Relaxed structures from a DFT study of an O vacancy near the interface of SiO2 on Si3N4

They can include metastable forms and reference structures, such as a clean host or a free molecule. Learned potentials proposed many of the starting structures, and made any amorphous part.

A periodic cell (H11N81O74Si97, charge +1, net moment 1 μB), relaxed in r2SCAN:
263
Lattice="11.3 0 0 0 11.3 0 0.0291 0.0511 25.4063" pbc="T T T"
O 6.289 10.147 0.132
Si 6.862 8.628 0.226
N 1.783 6.466 0.335
Si 3.206 9.731 0.302
O 10.499 10.592 0.325
O 9.02 5.871 0.36
N 10.709 7.871 0.428
Si 9.625 2.258 0.687
O 4.998 5.921 0.773
N 4.179 8.362 0.8
O 11.077 2.953 0.937
N 1.667 9.267 0.874
Si 1.149 2.024 1.057
Si 6.131 4.799 1.065
N 3.766 11.149 1.087
N 8.294 3.101 1.295
Si 3.478 3.835 1.326
Si 5.501 10.916 1.28
Si 10.007 6.616 1.402
N 6.262 1.04 1.627
O 2.549 2.549 1.683
N 5.088 3.516 1.721
N 9.258 0.874 1.831
N 6.62 7.97 1.816
Si 10.615 11.131 1.883
N 11.203 5.513 2.006
Si 1.524 6.134 1.959
Si 7.77 1.598 2.081
N 0.669 0.891 2.221
N 2.723 4.976 2.341
N 7.106 5.29 2.424
Si 5.021 8.416 2.358
Si 1.294 9.194 2.569
Si 5.513 2.163 2.727
Si 8.029 3.9 2.802
N 5.193 10.053 2.799
Si 7.386 6.933 2.94
N 9.142 7.118 2.892
H 10.261 9.056 2.931
N 10.974 9.777 2.863
Si 3.746 11.021 2.882
N 1.469 7.546 3.074
N 7.07 2.553 3.421
H 3.623 6.868 3.446
Si 10.972 4.625 3.455
N 2.369 10.188 3.514
N 4.297 1.27 3.639
N 0.872 3.438 3.746
N 9.483 3.856 3.745
N 4.389 7.483 3.674
Si 0.697 1.71 3.825
Si 2.378 4.252 3.849
H 9.711 1.877 4.084
N 10.454 1.308 4.459
Si 9.646 6.735 4.528
N 11.146 6.007 4.648
N 6.812 7.391 4.578
N 2.397 5.673 4.744
Si 1.327 6.926 4.719
N 1.941 1.152 4.909
N 3.427 3.533 4.998
Si 3.508 1.87 5.101
N 8.428 5.569 5.113
Si 5.225 7.215 5.143
Si 1.869 10.726 5.088
H 7.408 2.483 5.194
Si 9.023 4.039 5.462
N 0.306 10.434 5.691
Si 10.27 0.337 5.786
Si 7.772 6.856 5.918
N 9.256 7.793 5.854
N 8.044 2.734 5.967
Si 3.289 4.991 5.967
N 4.845 5.68 6.029
N 1.83 7.705 6.217
N 3.034 10.152 6.246
N 8.909 10.7 6.271
H 10.834 5.033 6.377
H 5.516 10.689 6.426
N 5.042 8.287 6.545
N 4.138 1.547 6.699
N 10.155 4.34 6.676
Si 3.331 8.53 6.788
Si 9.287 9.098 6.895
Si 4.237 11.143 6.964
N 10.714 0.879 7.337
N 2.265 5.174 7.395
Si 5.767 5.286 7.436
N 6.987 6.563 7.399
Si 0.347 10.668 7.392
Si 7.434 2.518 7.545
N 6.021 3.554 7.662
Si 1.811 6.803 7.746
N 7.676 9.179 7.741
Si 7.946 10.911 7.711
Si 6.31 8.146 7.829
N 6.77 0.888 7.915
N 10.755 9.315 7.979
Si 4.624 2.567 8.098
N 1.608 0.23 8.193
N 0.542 3.187 8.324
Si 10.221 3.849 8.27
N 3.145 7.711 8.329
Si 0.508 1.52 8.44
N 8.898 2.759 8.509
Si 1.924 4.083 8.661
N 4.179 10.848 8.696
N 3.205 3.068 8.915
N 4.875 5.552 8.861
N 0.581 6.973 8.974
Si 5.608 0.39 9.203
N 8.85 11.193 9.164
Si 0.243 8.625 9.318
Si 4.277 7.035 9.438
N 5.611 8.153 9.449
Si 9.4 1.49 9.543
Si 2.582 10.984 9.468
N 10.193 4.906 9.636
H 5.265 5.004 9.62
N 5.059 1.864 9.723
N 1.714 9.564 9.928
N 11.058 1.272 10.006
N 1.686 4.857 10.201
H 9.328 4.909 10.158
Si 0.228 5.78 10.251
N 6.413 10.669 10.271
Si 3.534 2.296 10.454
Si 7.944 11.274 10.574
N 2.386 0.958 10.767
Si 5.855 9.148 10.808
N 8.344 1.635 10.923
N 10.911 8.711 10.902
N 3.846 6.539 11.044
Si 0.597 0.851 11.445
Si 2.935 5.048 11.352
H 8.782 7.194 11.458
Si 1.21 9.23 11.515
N 3.693 3.512 11.704
N 11.192 6.302 11.917
Si 10.08 7.658 11.943
O 7.045 8.782 11.916
N 4.469 9.222 11.872
H 9.507 10.19 11.915
N 8.703 10.784 12.137
Si 3.786 7.687 12.328
Si 9.048 1.33 12.406
N 0.689 10.62 12.387
N 2.054 8.04 12.497
N 10.709 1.679 12.566
O 2.272 5.402 12.811
O 5.593 4.819 12.987
Si 1.198 6.595 13.001
Si 7.401 9.952 13.01
N 6.17 11.143 12.975
Si 4.614 10.372 13.228
Si 4.519 3.582 13.259
N 9.939 8.593 13.447
O 8.071 1.685 13.644
O 5.449 2.307 13.563
N 4.75 7.157 13.733
Si 11.163 9.968 13.817
Si 6.533 1.213 13.944
Si 6.126 6.085 13.891
O 7.626 6.905 13.879
Si 11.119 1.572 14.218
O 1.322 2.161 14.251
O 3.484 3.591 14.565
O 0.843 6.743 14.582
Si 8.612 8.098 14.552
O 10.652 11.308 14.571
N 7.623 9.521 14.654
O 0.971 9.349 14.796
N 4.866 9.683 14.835
Si 4.517 8.041 15.2
O 10.27 2.431 15.277
O 6.321 5.3 15.295
Si 2.243 2.9 15.394
O 6.423 0.61 15.451
Si 1.405 7.967 15.51
Si 6.304 10.277 15.625
O 3 7.851 15.662
O 9.293 7.786 15.976
O 2.647 1.574 16.28
O 1.369 3.974 16.327
O 5.556 7.475 16.338
Si 6.332 6.07 16.714
Si 10.259 1.968 16.837
O 10.467 5.639 16.829
O 0.868 8.024 17.021
O 0.187 0.945 17.09
O 8.789 1.418 17.15
Si 9.364 6.756 17.245
O 6.18 9.998 17.213
O 7.817 6.243 17.334
Si 1.763 0.752 17.407
Si 0.19 4.499 17.396
O 1.979 10.436 17.52
O 5.491 5.134 17.685
O 10.529 3.253 17.753
Si 1.236 9.133 18.169
O 4.657 2.8 18.353
Si 7.989 1.763 18.514
O 7.285 3.228 18.467
Si 5.839 10.769 18.615
O 4.379 0.149 18.717
O 6.827 0.707 18.721
Si 5.814 3.899 18.673
O 9.75 7.427 18.678
O 11.108 9.642 18.747
O 2.246 1.504 18.762
O 0.726 5.022 18.819
Si 3.83 1.627 19.121
O 2.138 8.353 19.268
Si 9.994 8.782 19.562
O 9.057 1.494 19.686
O 8.562 9.5 19.74
O 6.041 9.814 19.908
O 5.788 4.594 20.126
O 3.871 6.499 20.223
Si 0.786 4.898 20.445
Si 2.543 7.395 20.525
O 3.966 2.055 20.669
O 1.897 3.753 20.705
Si 7.383 9.804 20.832
O 1.333 6.366 20.914
Si 4.892 5.552 21.077
O 10.605 8.697 21.07
Si 8.986 0.965 21.216
O 10.685 4.475 21.21
Si 3.179 3.188 21.513
O 7.69 11.288 21.457
O 10.264 11.334 21.555
O 2.915 8.377 21.766
O 8.974 2.373 22.02
O 4.062 4.473 21.962
O 5.839 6.475 21.978
O 7.271 8.685 21.993
Si 10.854 9.938 22.122
O 1.141 10.228 22.322
Si 10.061 3.522 22.42
O 2.682 2.423 22.82
Si 6.825 7.382 22.873
O 11.3 2.654 22.971
Si 2.196 9.179 22.961
O 8.122 6.497 23.288
O 10.138 9.481 23.492
O 9.348 4.323 23.646
Si 1.416 2.915 23.666
O 1.456 4.6 23.721
O 1.258 8.141 23.788
O 3.667 6.534 23.99
O 3.213 9.824 24.058
Si 8.352 5.347 24.42
N 6.105 7.783 24.377
Si 2.528 5.495 24.567
H 9.528 1.826 24.721
O 1.497 1.871 24.907
O 6.932 4.76 25.003
Si 4.696 7.162 25.115
Si 9.955 9.275 25.08
O 3.342 4.233 25.184
O 8.434 8.89 25.335
Si 1.063 7.988 25.379

A periodic cell (H11N81O74Si97), relaxed in r2SCAN:
263
Lattice="11.3 0 0 0 11.3 0 0.0291 0.0511 25.4063" pbc="T T T"
O 6.291 10.143 0.133
Si 6.865 8.624 0.227
N 1.784 6.461 0.339
Si 3.207 9.725 0.303
O 10.502 10.588 0.319
O 9.02 5.872 0.359
N 10.709 7.865 0.427
Si 9.624 2.254 0.685
O 5.003 5.916 0.773
N 4.181 8.357 0.802
O 11.079 2.947 0.93
N 1.668 9.262 0.874
Si 1.151 2.019 1.054
Si 6.135 4.793 1.067
N 3.767 11.144 1.086
N 8.298 3.099 1.298
Si 3.479 3.831 1.328
Si 5.502 10.911 1.282
Si 10.006 6.613 1.406
N 6.263 1.036 1.625
O 2.55 2.543 1.68
N 5.09 3.511 1.721
N 9.257 0.867 1.823
N 6.623 7.966 1.816
Si 10.616 11.127 1.88
N 11.201 5.507 2.007
Si 1.523 6.13 1.963
Si 7.772 1.595 2.081
N 0.669 0.887 2.216
N 2.722 4.969 2.341
N 7.108 5.285 2.424
Si 5.023 8.41 2.362
Si 1.296 9.19 2.571
Si 5.514 2.158 2.729
Si 8.032 3.897 2.809
N 5.194 10.049 2.798
Si 7.386 6.929 2.945
N 9.143 7.116 2.891
H 10.26 9.054 2.935
N 10.974 9.772 2.855
Si 3.747 11.017 2.885
N 1.468 7.542 3.074
N 7.071 2.548 3.42
H 3.62 6.868 3.449
Si 10.971 4.623 3.462
N 2.369 10.185 3.511
N 4.298 1.266 3.637
N 0.87 3.433 3.743
N 4.391 7.478 3.673
Si 0.696 1.703 3.826
N 9.483 3.852 3.752
Si 2.377 4.247 3.852
H 9.717 1.894 4.099
N 10.451 1.298 4.45
Si 9.646 6.735 4.532
N 11.146 6.004 4.647
N 6.81 7.39 4.575
N 2.397 5.669 4.742
Si 1.329 6.923 4.726
N 1.943 1.147 4.901
N 3.426 3.529 4.995
Si 3.508 1.867 5.106
N 8.426 5.57 5.107
Si 5.224 7.212 5.15
Si 1.868 10.721 5.093
H 7.407 2.481 5.205
Si 9.019 4.043 5.473
N 0.304 10.43 5.683
Si 10.267 0.333 5.787
N 9.255 7.793 5.849
Si 7.77 6.857 5.919
N 8.044 2.736 5.972
Si 3.288 4.989 5.972
N 4.845 5.674 6.027
N 1.831 7.702 6.217
N 3.037 10.147 6.24
N 8.905 10.699 6.268
H 10.818 5.051 6.401
H 5.511 10.69 6.42
N 5.043 8.285 6.542
N 4.137 1.546 6.695
N 10.142 4.352 6.69
Si 3.334 8.527 6.795
Si 9.285 9.098 6.897
Si 4.236 11.142 6.967
N 10.715 0.878 7.327
N 2.261 5.169 7.392
Si 5.765 5.283 7.442
N 6.987 6.558 7.394
Si 0.343 10.664 7.39
Si 7.432 2.512 7.554
N 6.02 3.551 7.662
N 7.676 9.174 7.731
Si 7.943 10.909 7.72
Si 1.813 6.799 7.753
Si 6.311 8.142 7.843
N 6.766 0.886 7.909
N 10.752 9.309 7.971
Si 4.623 2.563 8.108
N 1.604 0.225 8.182
N 0.541 3.183 8.319
Si 10.22 3.843 8.283
N 3.148 7.706 8.328
Si 0.503 1.514 8.446
N 8.896 2.752 8.514
Si 1.923 4.08 8.667
N 4.173 10.848 8.689
N 3.207 3.069 8.916
N 4.871 5.553 8.86
N 0.576 6.967 8.966
Si 5.605 0.381 9.21
N 8.844 11.188 9.168
Si 0.24 8.622 9.318
N 5.617 8.149 9.446
Si 4.281 7.039 9.454
Si 2.575 10.982 9.469
Si 9.386 1.483 9.561
N 10.191 4.904 9.642
H 5.247 4.996 9.62
N 5.054 1.858 9.721
N 1.702 9.562 9.916
N 11.046 1.269 10.002
N 1.686 4.855 10.201
H 9.341 4.88 10.187
Si 0.229 5.779 10.258
N 6.413 10.653 10.253
Si 3.528 2.29 10.464
Si 7.937 11.254 10.588
N 2.357 0.972 10.734
Si 5.817 9.151 10.833
N 8.334 1.622 10.931
N 10.912 8.699 10.895
N 3.837 6.54 11.048
Si 0.589 0.844 11.443
Si 2.94 5.051 11.36
H 8.778 7.2 11.466
Si 1.216 9.226 11.514
N 3.699 3.509 11.704
N 4.433 9.241 11.824
N 11.188 6.297 11.918
Si 10.08 7.659 11.946
O 7.024 8.788 11.923
H 9.475 10.158 11.96
N 8.681 10.772 12.148
Si 3.803 7.734 12.317
Si 9.038 1.306 12.418
N 0.669 10.615 12.369
N 2.046 8.036 12.489
N 10.703 1.673 12.56
O 2.259 5.388 12.811
O 5.574 4.859 12.964
Si 1.202 6.596 12.998
Si 7.321 9.973 13.02
N 6.144 11.178 12.976
Si 4.383 10.6 13.247
Si 4.537 3.594 13.26
N 9.954 8.592 13.447
O 5.522 2.383 13.604
O 8.091 1.686 13.663
N 4.753 7.191 13.73
Si 11.169 9.966 13.811
Si 6.539 1.213 13.948
Si 6.113 6.116 13.878
O 7.629 6.914 13.875
Si 11.119 1.572 14.209
O 1.313 2.182 14.242
Si 8.603 8.121 14.538
O 3.487 3.599 14.56
O 0.848 6.742 14.581
O 10.669 11.309 14.573
N 7.621 9.533 14.651
O 0.972 9.351 14.798
N 4.862 9.717 14.871
Si 4.532 8.096 15.194
O 10.274 2.425 15.28
O 6.312 5.313 15.277
Si 2.246 2.907 15.377
O 6.439 0.626 15.467
Si 1.424 7.969 15.498
Si 6.286 10.286 15.614
O 3.01 7.845 15.659
O 9.288 7.796 15.966
O 2.639 1.59 16.28
O 1.369 3.982 16.321
O 5.546 7.479 16.349
Si 6.324 6.081 16.694
Si 10.263 1.964 16.835
O 10.463 5.644 16.825
O 0.877 8.024 17.013
O 0.188 0.943 17.109
O 8.797 1.409 17.164
Si 9.354 6.762 17.224
O 6.237 10.014 17.225
O 7.814 6.239 17.323
Si 1.768 0.757 17.399
Si 0.187 4.502 17.38
O 1.985 10.441 17.523
O 10.529 3.256 17.747
O 5.5 5.13 17.675
Si 1.241 9.134 18.154
O 4.672 2.8 18.356
Si 7.998 1.764 18.521
O 7.302 3.233 18.473
Si 5.86 10.772 18.607
O 4.394 0.146 18.712
Si 5.828 3.903 18.662
O 9.742 7.43 18.668
O 11.114 9.641 18.744
O 6.832 0.723 18.769
O 2.259 1.5 18.76
O 0.722 5.02 18.812
Si 3.843 1.622 19.111
O 2.135 8.357 19.268
Si 9.997 8.78 19.548
O 9.069 1.501 19.697
O 8.571 9.508 19.746
O 6.046 9.82 19.913
O 5.797 4.598 20.12
O 3.873 6.5 20.215
Si 0.786 4.895 20.433
Si 2.542 7.393 20.514
O 3.97 2.051 20.664
O 1.893 3.748 20.702
Si 7.387 9.806 20.831
O 1.336 6.361 20.909
Si 4.895 5.551 21.064
O 10.607 8.692 21.063
Si 8.993 0.962 21.22
O 10.686 4.472 21.209
Si 3.181 3.186 21.501
O 7.701 11.284 21.472
O 10.272 11.333 21.563
O 2.916 8.366 21.766
O 8.978 2.368 22.033
O 4.062 4.473 21.95
O 5.835 6.474 21.977
O 7.274 8.683 21.994
Si 10.856 9.93 22.115
O 1.143 10.218 22.324
Si 10.065 3.521 22.419
O 2.688 2.426 22.816
Si 6.824 7.381 22.869
O 11.305 2.655 22.972
Si 2.198 9.169 22.959
O 8.119 6.492 23.287
O 10.143 9.469 23.488
O 9.353 4.324 23.646
Si 1.423 2.915 23.663
O 1.459 4.599 23.723
O 1.261 8.131 23.79
O 3.67 6.531 23.994
O 3.215 9.814 24.058
Si 8.354 5.345 24.419
N 6.108 7.78 24.377
Si 2.531 5.492 24.571
H 9.523 1.827 24.718
O 1.504 1.87 24.903
O 6.935 4.753 25.003
Si 4.7 7.159 25.117
Si 9.958 9.27 25.076
O 3.346 4.23 25.186
O 8.436 8.889 25.333
Si 1.065 7.982 25.381

A periodic cell (H11N81O74Si97, charge -2), relaxed in r2SCAN:
263
Lattice="11.3 0 0 0 11.3 0 0.0291 0.0511 25.4063" pbc="T T T"
O 6.289 10.077 0.096
Si 6.869 8.564 0.228
N 1.76 6.421 0.326
Si 3.211 9.645 0.288
O 10.517 10.544 0.31
O 8.971 5.9 0.364
N 10.698 7.825 0.424
Si 9.633 2.201 0.679
O 5.002 5.859 0.76
N 4.185 8.286 0.785
O 11.094 2.893 0.88
N 1.674 9.198 0.876
Si 1.165 1.966 1.036
N 3.776 11.063 1.044
Si 6.134 4.743 1.082
N 8.318 3.056 1.292
Si 3.475 3.804 1.332
Si 5.514 10.854 1.25
Si 9.995 6.581 1.427
N 6.282 0.986 1.559
O 2.558 2.503 1.647
N 5.092 3.456 1.681
N 9.266 0.812 1.802
N 6.638 7.89 1.795
Si 10.633 11.077 1.882
N 11.184 5.463 1.995
Si 1.508 6.089 1.961
Si 7.778 1.543 2.062
N 0.68 0.835 2.187
N 2.711 4.953 2.318
Si 5.037 8.331 2.347
N 7.113 5.232 2.434
Si 1.318 9.108 2.597
Si 5.511 2.092 2.684
N 5.219 9.969 2.749
Si 8.035 3.838 2.816
N 10.995 9.712 2.841
Si 3.761 10.913 2.847
N 9.155 7.08 2.908
Si 7.403 6.883 2.964
H 10.269 9.017 2.985
N 1.507 7.46 3.094
N 7.066 2.48 3.391
H 3.68 6.751 3.434
N 4.329 1.128 3.524
Si 10.979 4.588 3.476
N 2.395 10.107 3.515
N 0.882 3.397 3.713
N 4.412 7.411 3.654
Si 0.7 1.67 3.803
N 9.477 3.825 3.758
Si 2.419 4.212 3.839
H 9.734 1.899 4.113
N 10.45 1.252 4.41
N 11.181 5.967 4.64
Si 9.688 6.72 4.567
N 6.832 7.373 4.562
N 3.622 3.432 4.666
N 1.961 1.104 4.824
Si 1.421 6.806 4.776
Si 3.54 1.799 4.926
N 2.446 5.515 4.868
Si 5.24 7.161 5.15
Si 1.901 10.691 5.107
N 8.474 5.564 5.154
H 7.394 2.453 5.271
Si 9.03 4.01 5.492
N 0.32 10.425 5.669
Si 10.264 0.335 5.79
N 9.27 7.822 5.837
Si 7.793 6.869 5.922
N 8.065 2.703 6.002
N 4.929 5.646 5.966
Si 3.457 4.7 6.09
N 1.866 7.691 6.207
N 3.091 10.162 6.263
N 8.887 10.734 6.299
H 10.951 4.886 6.357
N 4.172 1.537 6.504
N 5.061 8.264 6.528
H 5.561 10.665 6.505
N 10.229 4.236 6.647
Si 3.358 8.523 6.795
Si 9.269 9.131 6.9
Si 4.298 11.201 7.006
N 10.75 0.891 7.302
Si 5.815 5.29 7.411
N 7.024 6.591 7.402
Si 0.36 10.667 7.375
Si 4.36 3.015 7.472
N 2.242 5.175 7.453
Si 7.435 2.513 7.614
N 6.076 3.572 7.658
Si 1.834 6.78 7.756
Si 6.319 8.157 7.838
N 7.681 9.194 7.75
Si 7.929 10.942 7.803
N 10.749 9.32 7.949
N 6.766 0.934 8.012
N 1.631 0.228 8.149
N 0.622 3.16 8.332
Si 10.288 3.79 8.263
N 3.166 7.709 8.332
Si 0.536 1.505 8.431
N 8.939 2.739 8.541
Si 2.026 4.037 8.704
N 4.209 11.043 8.742
N 4.925 5.568 8.837
N 3.364 3.01 8.927
N 0.592 6.997 8.974
N 8.894 11.193 9.206
Si 0.241 8.647 9.293
Si 5.629 0.559 9.414
Si 4.292 7.014 9.439
N 5.601 8.159 9.445
Si 2.599 11.038 9.458
Si 9.415 1.487 9.619
H 5.191 4.902 9.551
N 10.235 4.884 9.585
N 1.702 9.578 9.851
N 11.091 1.266 9.99
H 9.345 4.935 10.058
N 1.694 4.826 10.226
Si 0.256 5.768 10.204
N 6.512 10.627 10.252
N 5.238 1.754 10.444
Si 3.691 2.283 10.502
N 2.397 1.028 10.709
Si 8.055 11.196 10.689
Si 5.868 9.166 10.801
N 10.892 8.747 10.891
N 8.48 1.587 11.031
N 3.842 6.498 11.046
H 8.791 7.099 11.014
Si 0.698 0.876 11.37
Si 2.882 5.039 11.42
Si 1.178 9.241 11.442
N 3.571 3.506 11.804
N 11.157 6.311 11.842
Si 9.962 7.594 11.751
O 6.995 8.745 11.945
N 4.457 9.197 11.861
Si 3.761 7.674 12.29
N 1.035 10.68 12.276
N 8.662 10.761 12.275
N 2.044 8.071 12.415
Si 9.101 1.16 12.538
N 10.829 1.542 12.642
O 2.193 5.487 12.852
Si 1.124 6.699 12.947
O 5.547 4.756 12.99
Si 7.347 9.972 12.989
N 6.006 11.11 13.047
Si 4.456 3.549 13.294
N 9.586 8.195 13.316
Si 4.472 10.299 13.259
H 10.12 9.042 13.492
Si 2.115 10.77 13.597
O 8.039 1.656 13.715
O 5.361 2.296 13.735
N 4.646 7.115 13.762
Si 5.971 5.997 13.928
O 7.441 6.755 13.921
Si 6.481 1.183 13.96
O 1.749 0.958 14.129
Si 0.323 1.764 14.109
O 0.866 3.249 14.462
O 0.774 7.081 14.504
Si 8.378 7.985 14.5
O 3.472 3.732 14.644
N 7.494 9.455 14.636
O 1.609 9.684 14.722
N 4.766 9.636 14.905
Si 4.475 7.993 15.237
O 10.597 1.271 15.27
O 6.139 5.215 15.358
Si 1.519 8.22 15.408
O 6.389 0.565 15.488
Si 2.126 3.403 15.493
Si 6.238 10.231 15.606
O 2.999 7.712 15.818
O 9.081 7.851 15.96
O 2.225 2.016 16.412
O 5.568 7.463 16.357
O 1.591 4.575 16.53
Si 10.303 1.848 16.743
Si 6.293 6.046 16.725
O 10.511 3.433 16.82
O 0.775 8.424 16.829
O 10.513 5.931 16.871
O 8.784 1.54 17.144
Si 9.269 6.883 17.229
O 6.149 9.98 17.233
Si 0.131 4.673 17.268
O 7.798 6.179 17.335
Si 1.658 1.031 17.595
O 1.932 10.709 17.573
O 0.061 1.173 17.756
O 5.484 5.185 17.794
Si 1.199 9.343 18.096
O 4.754 2.803 18.374
Si 8.007 1.8 18.527
O 7.327 3.277 18.569
Si 5.868 10.775 18.612
O 6.869 0.712 18.707
Si 5.851 3.941 18.737
O 9.632 7.571 18.667
O 4.423 0.18 18.802
O 11.086 9.76 18.777
O 2.356 1.634 18.915
O 0.304 4.691 18.868
O 2.091 8.427 19.134
Si 3.937 1.674 19.198
Si 9.977 8.881 19.561
O 9.057 1.522 19.719
O 8.574 9.635 19.795
O 6.053 9.835 19.933
O 5.763 4.618 20.199
O 3.811 6.536 20.15
Si 0.679 4.85 20.423
Si 2.457 7.426 20.38
O 4.078 2.176 20.727
O 1.876 3.795 20.698
O 1.233 6.374 20.657
Si 7.375 9.849 20.875
Si 4.83 5.627 21.056
O 10.603 8.727 21.06
Si 8.965 0.986 21.246
O 10.654 4.494 21.327
Si 3.167 3.259 21.516
O 7.652 11.337 21.511
O 10.235 0.049 21.602
O 2.783 8.347 21.683
O 5.776 6.583 21.921
O 3.984 4.584 21.972
O 7.299 8.702 22.017
O 8.947 2.386 22.062
Si 10.833 9.945 22.142
O 1.117 10.231 22.363
Si 10.048 3.506 22.497
O 2.671 2.437 22.787
Si 6.819 7.378 22.861
Si 2.152 9.125 22.946
O 11.29 2.612 22.992
O 8.079 6.419 23.24
O 10.116 9.444 23.49
Si 1.414 2.887 23.673
O 9.357 4.298 23.727
O 1.44 4.571 23.717
O 1.218 8.09 23.775
O 3.656 6.497 23.986
O 3.209 9.721 24.03
Si 8.326 5.329 24.441
N 6.111 7.725 24.37
Si 2.517 5.459 24.576
H 9.508 1.774 24.712
O 1.528 1.814 24.88
O 6.923 4.71 25.005
Si 4.702 7.101 25.11
Si 9.955 9.231 25.085
O 3.329 4.194 25.177
O 8.431 8.849 25.308
Si 1.049 7.94 25.38
